Relaxed point defects in PdSe2 (Pbca)

Each is one defect in a periodic cell, named by the atoms that it adds and removes. Nearby atoms may have rearranged, and its site needn't be the most stable one. Unless it was free, the lattice is the bulk crystal's, which may come from another functional.

One interstitial H atom (HPd16Se32, charge -1), loosely relaxed in r2SCAN+rVV10:
49
Lattice="5.7724 -5.8986 -7.7059 5.7724 5.8986 -7.7059 5.7724 -5.8986 7.7059" pbc="T T T"
Pd 8.622 -0.021 -11.462
Pd 11.512 -2.939 -11.337
Se 10.742 -0.766 -10.485
Se 6.415 -3.673 -8.534
Se 12.205 -3.669 -8.483
Se 7.978 -0.719 -8.437
Se 6.432 2.214 -8.433
Pd 8.666 -3.001 -7.813
Pd 14.437 -2.988 -7.777
Pd 11.516 -0.08 -7.786
Pd 8.674 2.895 -7.742
Se 9.359 -5.259 -7.102
Se 15.085 -5.247 -7.035
Se 10.877 -2.334 -6.993
Se 9.303 0.647 -6.986
H 7.309 -4.33 -5.92
Se 6.527 -5.052 -4.843
Se 13.796 -8.139 -4.561
Se 12.208 -5.173 -4.585
Se 8.028 -2.14 -4.568
Se 7.898 -8.069 -4.511
Se 6.419 0.761 -4.51
Pd 8.666 -5.834 -3.871
Pd 5.812 -2.886 -3.904
Pd 2.89 0.011 -3.856
Pd 11.562 -2.918 -3.85
Pd 8.658 0.069 -3.788
Se 9.323 -3.593 -3.159
Se 10.882 -6.565 -3.148
Se 3.61 -3.668 -3.149
Se 5.118 -0.682 -3.126
Se 10.907 -0.651 -3.141
Se 3.486 2.248 -3.078
Se 7.999 -6.619 -0.759
Se 6.425 -3.704 -0.765
Se 2.232 -0.76 -0.784
Se 8.029 -0.743 -0.782
Pd 5.787 -0.054 -0.123
Pd 11.536 -0.048 -0.085
Pd 11.53 -5.938 0
Pd 8.652 -3 -0.037
Se 10.894 -8.209 0.663
Se 9.287 -5.248 0.715
Se 5.137 -2.294 0.676
Se 10.884 -2.292 0.7
Se 8.036 -8.163 3.146
Se 6.436 -5.182 3.097
Pd 5.761 -2.918 3.803
Se 3.535 -3.561 4.561
